Relaxed crystal structures

K2SiSeS2 (C2/m), relaxed in r2SCAN+rVV10:
{"group": "C2/m", "cell": {"a": 13.212, "b": 6.692, "c": 9.302, "beta": 125.55}, "sites": [["K", "4i", 0.0871, 0, 0.3616], ["K", "4i", 0.3212, 0, 0.2016], ["Si", "4i", 0.3832, 0, 0.8189], ["Se", "4i", 0.1994, 0, 0.7768], ["S", "4g", 0, 0.2584, 0], ["S", "4i", 0.3825, 0, 0.5959]]}

K16PbSi7Se8S16 (Cm), relaxed in r2SCAN+rVV10:
{"group": "Cm", "cell": {"a": 18.722, "b": 13.395, "c": 13.349, "beta": 125.45}, "sites": [["K", "2a", 0, 0, 0], ["K", "2a", 0.0718, 0, 0.7614], ["K", "2a", 0.2163, 0, 0.5842], ["K", "2a", 0.2926, 0, 0.3488], ["K", "2a", 0.4812, 0, 0.9837], ["K", "2a", 0.5705, 0, 0.7484], ["K", "2a", 0.7079, 0, 0.5629], ["K", "2a", 0.8005, 0, 0.3498], ["K", "4b", 0.077, 0.2509, 0.258], ["K", "4b", 0.2104, 0.2471, 0.0864], ["K", "4b", 0.2901, 0.2464, 0.8399], ["K", "4b", 0.4977, 0.252, 0.4949], ["Pb", "2a", 0.7959, 0, 0.0439], ["Si", "2a", 0.2995, 0, 0.0483], ["Si", "2a", 0.4797, 0, 0.2768], ["Si", "2a", 0.9908, 0, 0.3029], ["Si", "4b", 0.3052, 0.25, 0.5547], ["Si", "4b", 0.4841, 0.249, 0.7889], ["Se", "2a", 0.0165, 0, 0.4884], ["Se", "2a", 0.2731, 0, 0.8628], ["Se", "2a", 0.5023, 0, 0.4602], ["Se", "2a", 0.7846, 0, 0.8458], ["Se", "4b", 0.0024, 0.2489, 0.9691], ["Se", "4b", 0.2862, 0.25, 0.374], ["S", "2a", 0.0982, 0, 0.2939], ["S", "2a", 0.1909, 0, 0.0537], ["S", "2a", 0.5902, 0, 0.2764], ["S", "2a", 0.6714, 0, 0.0534], ["S", "4b", 0.0964, 0.2537, 0.7925], ["S", "4b", 0.1929, 0.2514, 0.5502], ["S", "4b", 0.3897, 0.1206, 0.1603], ["S", "4b", 0.3938, 0.1289, 0.6724], ["S", "4b", 0.3954, 0.3698, 0.6714], ["S", "4b", 0.4067, 0.3717, 0.2019]]}

K16ZrSi7Se8S16 (Cm), relaxed in r2SCAN+rVV10:
{"group": "Cm", "cell": {"a": 18.709, "b": 13.406, "c": 13.336, "beta": 125.59}, "sites": [["K", "2a", 0, 0, 0], ["K", "2a", 0.076, 0, 0.764], ["K", "2a", 0.2197, 0, 0.5881], ["K", "2a", 0.2967, 0, 0.3585], ["K", "2a", 0.4966, 0, 0.9966], ["K", "2a", 0.5819, 0, 0.7749], ["K", "2a", 0.7214, 0, 0.5985], ["K", "2a", 0.8053, 0, 0.3592], ["K", "4b", 0.0037, 0.2483, 0.5095], ["K", "4b", 0.0832, 0.2447, 0.2644], ["K", "4b", 0.2162, 0.2519, 0.0922], ["K", "4b", 0.2959, 0.2484, 0.8563], ["Zr", "2a", 0.4857, 0, 0.2871], ["Si", "2a", 0.301, 0, 0.0458], ["Si", "2a", 0.8111, 0, 0.0682], ["Si", "2a", 0.9916, 0, 0.2998], ["Si", "4b", 0.3092, 0.2503, 0.5622], ["Si", "4b", 0.4885, 0.2502, 0.7963], ["Se", "2a", 0.0167, 0, 0.4846], ["Se", "2a", 0.2781, 0, 0.8624], ["Se", "2a", 0.5111, 0, 0.4921], ["Se", "2a", 0.7904, 0, 0.886], ["Se", "4b", 0.0082, 0.25, 0.9777], ["Se", "4b", 0.2911, 0.2485, 0.3817], ["S", "2a", 0.1009, 0, 0.2956], ["S", "2a", 0.1957, 0, 0.0584], ["S", "2a", 0.615, 0, 0.2988], ["S", "2a", 0.6995, 0, 0.0658], ["S", "4b", 0.1006, 0.25, 0.7998], ["S", "4b", 0.1967, 0.2519, 0.5581], ["S", "4b", 0.3855, 0.1302, 0.1461], ["S", "4b", 0.3984, 0.1299, 0.6803], ["S", "4b", 0.3991, 0.3708, 0.6789], ["S", "4b", 0.4012, 0.3796, 0.1865]]}

K16Si8PoSe7S16 (Cm), relaxed in r2SCAN+rVV10:
{"group": "Cm", "cell": {"a": 18.729, "b": 13.423, "c": 13.352, "beta": 125.68}, "sites": [["K", "2a", 0, 0, 0], ["K", "2a", 0.0635, 0, 0.7578], ["K", "2a", 0.2043, 0, 0.5797], ["K", "2a", 0.2833, 0, 0.3465], ["K", "2a", 0.4823, 0, 0.9869], ["K", "2a", 0.5596, 0, 0.7524], ["K", "2a", 0.6988, 0, 0.5635], ["K", "2a", 0.7879, 0, 0.3492], ["K", "4b", 0.0629, 0.2489, 0.2502], ["K", "4b", 0.2013, 0.2506, 0.0771], ["K", "4b", 0.2803, 0.2401, 0.8353], ["K", "4b", 0.4845, 0.2504, 0.4885], ["Si", "2a", 0.294, 0, 0.0486], ["Si", "2a", 0.4732, 0, 0.2791], ["Si", "2a", 0.795, 0, 0.0673], ["Si", "2a", 0.9761, 0, 0.2961], ["Si", "4b", 0.2917, 0.2497, 0.5466], ["Si", "4b", 0.4719, 0.2505, 0.7807], ["Po", "2a", 0.7782, 0, 0.8639], ["Se", "2a", 0.0026, 0, 0.4815], ["Se", "2a", 0.2692, 0, 0.8641], ["Se", "2a", 0.4943, 0, 0.4614], ["Se", "4b", 0.2717, 0.249, 0.3651], ["Se", "4b", 0.4935, 0.2502, 0.9633], ["S", "2a", 0.0832, 0, 0.2877], ["S", "2a", 0.1844, 0, 0.0511], ["S", "2a", 0.5834, 0, 0.278], ["S", "2a", 0.6799, 0, 0.0552], ["S", "4b", 0.0833, 0.2504, 0.7828], ["S", "4b", 0.1797, 0.2499, 0.543], ["S", "4b", 0.3815, 0.1297, 0.6653], ["S", "4b", 0.3815, 0.3702, 0.6629], ["S", "4b", 0.3834, 0.1208, 0.1624], ["S", "4b", 0.3841, 0.3795, 0.1859]]}

K16Si8TeSe7S16 (Cm), relaxed in r2SCAN+rVV10:
{"group": "Cm", "cell": {"a": 18.707, "b": 13.413, "c": 13.328, "beta": 125.67}, "sites": [["K", "2a", 0, 0, 0], ["K", "2a", 0.0679, 0, 0.7608], ["K", "2a", 0.2083, 0, 0.5835], ["K", "2a", 0.2872, 0, 0.35], ["K", "2a", 0.487, 0, 0.9916], ["K", "2a", 0.5648, 0, 0.7565], ["K", "2a", 0.7041, 0, 0.5723], ["K", "2a", 0.791, 0, 0.3524], ["K", "4b", 0.0674, 0.2492, 0.2547], ["K", "4b", 0.2057, 0.2502, 0.0814], ["K", "4b", 0.285, 0.2427, 0.8409], ["K", "4b", 0.4886, 0.2503, 0.4923], ["Si", "2a", 0.298, 0, 0.0528], ["Si", "2a", 0.4777, 0, 0.2842], ["Si", "2a", 0.799, 0, 0.0682], ["Si", "2a", 0.98, 0, 0.2975], ["Si", "4b", 0.2962, 0.2498, 0.551], ["Si", "4b", 0.4765, 0.2503, 0.785], ["Te", "2a", 0.7809, 0, 0.8704], ["Se", "2a", 0.0055, 0, 0.4825], ["Se", "2a", 0.2741, 0, 0.8685], ["Se", "2a", 0.4985, 0, 0.4666], ["Se", "4b", 0.2759, 0.2493, 0.3691], ["Se", "4b", 0.4979, 0.25, 0.9678], ["S", "2a", 0.0877, 0, 0.2904], ["S", "2a", 0.1879, 0, 0.0545], ["S", "2a", 0.5883, 0, 0.284], ["S", "2a", 0.6843, 0, 0.0575], ["S", "4b", 0.088, 0.2503, 0.787], ["S", "4b", 0.1843, 0.2497, 0.548], ["S", "4b", 0.3862, 0.1295, 0.6692], ["S", "4b", 0.3862, 0.3702, 0.6675], ["S", "4b", 0.3877, 0.1208, 0.1673], ["S", "4b", 0.3881, 0.3794, 0.1861]]}

K16Si7CSe8S16 (Cm), relaxed in r2SCAN+rVV10:
{"group": "Cm", "cell": {"a": 18.61, "b": 13.294, "c": 13.152, "beta": 125.53}, "sites": [["K", "2a", 0, 0, 0], ["K", "2a", 0.0766, 0, 0.7534], ["K", "2a", 0.2155, 0, 0.5847], ["K", "2a", 0.2934, 0, 0.3533], ["K", "2a", 0.4972, 0, 0.9955], ["K", "2a", 0.5809, 0, 0.7652], ["K", "2a", 0.7152, 0, 0.5902], ["K", "2a", 0.8006, 0, 0.3591], ["K", "4b", 0.0771, 0.2481, 0.265], ["K", "4b", 0.2164, 0.2511, 0.0881], ["K", "4b", 0.2982, 0.2489, 0.8555], ["K", "4b", 0.4958, 0.2518, 0.4922], ["Si", "2a", 0.3046, 0, 0.0551], ["Si", "2a", 0.486, 0, 0.2902], ["Si", "2a", 0.8116, 0, 0.0699], ["Si", "4b", 0.3068, 0.2502, 0.5597], ["Si", "4b", 0.4884, 0.2502, 0.7923], ["C", "2a", 0.9851, 0, 0.2938], ["Se", "2a", 0.0097, 0, 0.4631], ["Se", "2a", 0.2841, 0, 0.871], ["Se", "2a", 0.5056, 0, 0.4738], ["Se", "2a", 0.7909, 0, 0.8854], ["Se", "4b", 0.0103, 0.2499, 0.9775], ["Se", "4b", 0.2836, 0.2485, 0.3737], ["S", "2a", 0.0813, 0, 0.2929], ["S", "2a", 0.1932, 0, 0.0544], ["S", "2a", 0.5978, 0, 0.2922], ["S", "2a", 0.6975, 0, 0.0626], ["S", "4b", 0.0993, 0.2503, 0.7915], ["S", "4b", 0.1964, 0.2517, 0.5612], ["S", "4b", 0.3951, 0.1219, 0.1717], ["S", "4b", 0.3975, 0.1286, 0.6764], ["S", "4b", 0.398, 0.3719, 0.6751], ["S", "4b", 0.4099, 0.3901, 0.202]]}

K16TiSi7Se8S16 (Cm), relaxed in r2SCAN+rVV10:
{"group": "Cm", "cell": {"a": 18.658, "b": 13.384, "c": 13.242, "beta": 125.48}, "sites": [["K", "2a", 0, 0, 0], ["K", "2a", 0.0791, 0, 0.7669], ["K", "2a", 0.2187, 0, 0.5903], ["K", "2a", 0.2983, 0, 0.3596], ["K", "2a", 0.4981, 0, 0.9997], ["K", "2a", 0.5809, 0, 0.7704], ["K", "2a", 0.72, 0, 0.5961], ["K", "2a", 0.8019, 0, 0.3596], ["K", "4b", 0.0011, 0.2494, 0.5034], ["K", "4b", 0.0818, 0.2473, 0.2668], ["K", "4b", 0.2171, 0.2507, 0.0918], ["K", "4b", 0.298, 0.2488, 0.8598], ["Ti", "2a", 0.4856, 0, 0.2879], ["Si", "2a", 0.306, 0, 0.0556], ["Si", "2a", 0.8101, 0, 0.066], ["Si", "2a", 0.9908, 0, 0.2985], ["Si", "4b", 0.3093, 0.2502, 0.5631], ["Si", "4b", 0.4893, 0.25, 0.7963], ["Se", "2a", 0.0135, 0, 0.483], ["Se", "2a", 0.2835, 0, 0.8711], ["Se", "2a", 0.5109, 0, 0.4831], ["Se", "2a", 0.789, 0, 0.8826], ["Se", "4b", 0.0096, 0.2497, 0.9792], ["Se", "4b", 0.2888, 0.249, 0.3799], ["S", "2a", 0.1011, 0, 0.2966], ["S", "2a", 0.1977, 0, 0.0622], ["S", "2a", 0.6077, 0, 0.2994], ["S", "2a", 0.6987, 0, 0.0649], ["S", "4b", 0.1008, 0.2503, 0.7978], ["S", "4b", 0.1979, 0.2512, 0.562], ["S", "4b", 0.3921, 0.127, 0.161], ["S", "4b", 0.399, 0.1293, 0.6801], ["S", "4b", 0.3997, 0.3709, 0.6789], ["S", "4b", 0.4005, 0.3793, 0.1834]]}

K16GeSi7Se8S16 (Cm), relaxed in r2SCAN+rVV10:
{"group": "Cm", "cell": {"a": 18.645, "b": 13.382, "c": 13.241, "beta": 125.51}, "sites": [["K", "2a", 0, 0, 0], ["K", "2a", 0.0785, 0, 0.7649], ["K", "2a", 0.2175, 0, 0.5894], ["K", "2a", 0.2976, 0, 0.3557], ["K", "2a", 0.4953, 0, 0.9952], ["K", "2a", 0.5779, 0, 0.7615], ["K", "2a", 0.7159, 0, 0.584], ["K", "2a", 0.7988, 0, 0.3556], ["K", "4b", 0.0799, 0.2503, 0.2639], ["K", "4b", 0.2167, 0.2496, 0.0897], ["K", "4b", 0.297, 0.2491, 0.8536], ["K", "4b", 0.4993, 0.2505, 0.4977], ["Ge", "2a", 0.8052, 0, 0.057], ["Si", "2a", 0.307, 0, 0.0587], ["Si", "2a", 0.4877, 0, 0.2907], ["Si", "2a", 0.99, 0, 0.2967], ["Si", "4b", 0.308, 0.25, 0.5602], ["Si", "4b", 0.4884, 0.2498, 0.7936], ["Se", "2a", 0.0118, 0, 0.4808], ["Se", "2a", 0.2846, 0, 0.8743], ["Se", "2a", 0.5093, 0, 0.4745], ["Se", "2a", 0.7864, 0, 0.8697], ["Se", "4b", 0.0093, 0.2495, 0.9769], ["Se", "4b", 0.2875, 0.2497, 0.3771], ["S", "2a", 0.1008, 0, 0.2957], ["S", "2a", 0.1963, 0, 0.0595], ["S", "2a", 0.5988, 0, 0.2908], ["S", "2a", 0.6903, 0, 0.0587], ["S", "4b", 0.0998, 0.2509, 0.7943], ["S", "4b", 0.1963, 0.2506, 0.5586], ["S", "4b", 0.3974, 0.1208, 0.1742], ["S", "4b", 0.3978, 0.1291, 0.6776], ["S", "4b", 0.3983, 0.3707, 0.6767], ["S", "4b", 0.4014, 0.3769, 0.1837]]}

K16SnSi7Se8S16 (Cm), relaxed in r2SCAN+rVV10:
{"group": "Cm", "cell": {"a": 18.706, "b": 13.399, "c": 13.318, "beta": 125.51}, "sites": [["K", "2a", 0, 0, 0], ["K", "2a", 0.0749, 0, 0.7637], ["K", "2a", 0.2178, 0, 0.5875], ["K", "2a", 0.2953, 0, 0.3519], ["K", "2a", 0.4875, 0, 0.9896], ["K", "2a", 0.574, 0, 0.7548], ["K", "2a", 0.7116, 0, 0.5724], ["K", "2a", 0.7997, 0, 0.3529], ["K", "4b", 0.0786, 0.2513, 0.2606], ["K", "4b", 0.2124, 0.2476, 0.0878], ["K", "4b", 0.2925, 0.2475, 0.8447], ["K", "4b", 0.4986, 0.2514, 0.4968], ["Sn", "2a", 0.8013, 0, 0.0523], ["Si", "2a", 0.3028, 0, 0.0534], ["Si", "2a", 0.4831, 0, 0.2834], ["Si", "2a", 0.9922, 0, 0.3027], ["Si", "4b", 0.3066, 0.25, 0.5568], ["Si", "4b", 0.4859, 0.2496, 0.7908], ["Se", "2a", 0.0155, 0, 0.4868], ["Se", "2a", 0.2781, 0, 0.8685], ["Se", "2a", 0.5055, 0, 0.467], ["Se", "2a", 0.7849, 0, 0.8557], ["Se", "4b", 0.0047, 0.2488, 0.9718], ["Se", "4b", 0.287, 0.2499, 0.3753], ["S", "2a", 0.1002, 0, 0.2959], ["S", "2a", 0.1932, 0, 0.0565], ["S", "2a", 0.5937, 0, 0.2831], ["S", "2a", 0.6782, 0, 0.0551], ["S", "4b", 0.0979, 0.2521, 0.7938], ["S", "4b", 0.1945, 0.2508, 0.5534], ["S", "4b", 0.3929, 0.1206, 0.1669], ["S", "4b", 0.3958, 0.1291, 0.6744], ["S", "4b", 0.3966, 0.3702, 0.6732], ["S", "4b", 0.4065, 0.3731, 0.1973]]}
